Relaxed surfaces of ZrSi2 (Cmcm)

Miller indices refer to the conventional cell with roughly a = 3.7 Å, b = 14.7 Å, c = 3.7 Å. A slab's termination, or an adsorbate's site, needn't be the most stable one. Unless it was free, the lattice is the bulk crystal's, which may come from another functional.

A (010) slab (4 Si and 2 Zr atoms), relaxed in RPBE:
6
Lattice="3.6968 0 0 0 3.7192 0 0 0 20.8814" pbc="T T F"
Si 0.924 0 7.791
Zr 2.773 1.86 8.298
Si 2.773 0 10.438
Si 0.924 1.86 10.443
Zr 0.924 0 12.583
Si 2.773 1.86 13.091

A (010) slab with H added as an adsorbate (1 H, 8 Si and 4 Zr atoms), relaxed in RPBE with the first 8 atoms held:
13
Lattice="3.6968 3.7192 0 -3.6968 3.7192 0 0 0 20.8814" pbc="T T F"
Si -2.773 3.719 6.541
Si 0.924 3.719 6.541
Zr -0.924 1.86 7.048
Zr -0.924 5.579 7.048
Si 0.924 1.86 9.193
Si -0.924 3.719 9.188
Si 2.773 3.719 9.188
Si 0.924 5.579 9.193
Zr -2.773 3.719 11.345
Zr 0.924 3.719 11.345
Si -0.924 1.86 11.653
Si -0.925 5.579 12.387
H -0.928 5.577 13.914

A (010) slab with N added as an adsorbate (1 N, 8 Si and 4 Zr atoms), relaxed in RPBE with the first 8 atoms held:
13
Lattice="3.6968 3.7192 0 -3.6968 3.7192 0 0 0 20.8814" pbc="T T F"
Si -2.773 3.719 6.541
Si 0.924 3.719 6.541
Zr -0.924 1.86 7.048
Zr -0.924 5.579 7.048
Si 0.924 1.86 9.193
Si -0.924 3.719 9.188
Si 2.773 3.719 9.188
Si 0.924 5.579 9.193
Zr -2.773 3.671 11.331
Zr 0.924 3.767 11.331
Si -0.788 1.86 12.282
Si -1.061 5.579 12.282
N 0.924 1.86 12.763

A (010) slab with N added as an adsorbate (1 N, 8 Si and 4 Zr atoms), relaxed in RPBE with the first 8 atoms held:
13
Lattice="3.6968 3.7192 0 -3.6968 3.7192 0 0 0 20.8814" pbc="T T F"
Si -2.773 3.719 6.541
Si 0.924 3.719 6.541
Zr -0.924 1.86 7.048
Zr -0.924 5.579 7.048
Si 0.924 1.86 9.193
Si -0.924 3.719 9.188
Si 2.773 3.719 9.188
Si 0.924 5.579 9.193
Zr -2.819 3.72 11.329
Zr 0.971 3.72 11.329
Si -0.924 2.003 12.292
Si -0.924 5.437 12.268
N -0.924 3.722 12.764

A (010) slab (8 Si and 4 Zr atoms), relaxed in RPBE with the first 8 atoms held:
12
Lattice="3.6968 3.7192 0 -3.6968 3.7192 0 0 0 20.8814" pbc="T T F"
Si -2.773 3.719 6.541
Si 0.924 3.719 6.541
Zr -0.924 1.86 7.048
Zr -0.924 5.579 7.048
Si 0.924 1.86 9.193
Si -0.924 3.719 9.188
Si 2.773 3.719 9.188
Si 0.924 5.579 9.193
Zr -2.773 3.719 11.337
Zr 0.924 3.719 11.337
Si -0.924 1.86 11.819
Si -0.924 5.579 11.819
